Relaxed point defects in CuLu3SiSe7 (P63)

Each is one defect in a periodic cell, named by the atoms that it adds and removes. Nearby atoms may have rearranged, and its site needn't be the most stable one. Unless it was free, the lattice is the bulk crystal's, which may come from another functional.

As in place of one Se atom (AsCu4Lu12Se27Si4, charge +1), relaxed in r2SCAN:
48
Lattice="10.0673 0 0 5.0336 8.7185 0 0 0 12.2605" pbc="T T T"
Cu 0.035 0.02 0.604
Se 8 1.041 0.749
Se 5.249 6.407 0.74
Se 1.976 1.309 0.8
Lu 12.676 7 0.931
Lu 9.843 3.061 1.144
Lu 7.823 7.364 1.141
Si 5.065 2.93 1.731
As 9.604 5.563 2.563
Se 4.908 0.877 2.723
Se 3.373 4.119 2.704
Se 6.965 3.839 2.753
Cu 15.011 8.668 3.501
Se 13.045 7.384 3.685
Se 7.048 7.74 3.844
Se 9.884 2.25 3.885
Lu 7.206 1.307 4.324
Lu 2.592 1.817 4.26
Lu 5.279 5.61 4.311
Si 10.046 5.821 4.831
Se 5.03 2.9 5.596
Se 11.751 4.617 5.768
Se 8.139 4.962 5.802
Se 10.256 7.898 5.773
Cu 0.023 0.033 6.828
Se 1.952 1.326 6.93
Se 7.972 0.969 6.997
Se 5.18 6.441 6.977
Lu 9.77 3.127 7.309
Lu 12.497 6.879 7.395
Lu 7.912 7.419 7.351
Si 5.045 2.903 7.877
Se 10.079 5.826 8.688
Se 6.949 3.796 8.756
Se 3.364 4.118 8.838
Se 4.889 0.841 8.862
Cu 5.055 8.713 9.88
Se 9.961 2.317 9.991
Se 7.163 7.737 10.025
Se 13.176 7.426 10.055
Lu 7.303 1.398 10.317
Lu 5.378 5.606 10.32
Lu 2.623 1.827 10.384
Si 10.049 5.781 10.972
Se 5.074 2.914 11.719
Se 8.162 4.866 11.84
Se 11.769 4.62 11.928
Se 10.221 7.824 11.988
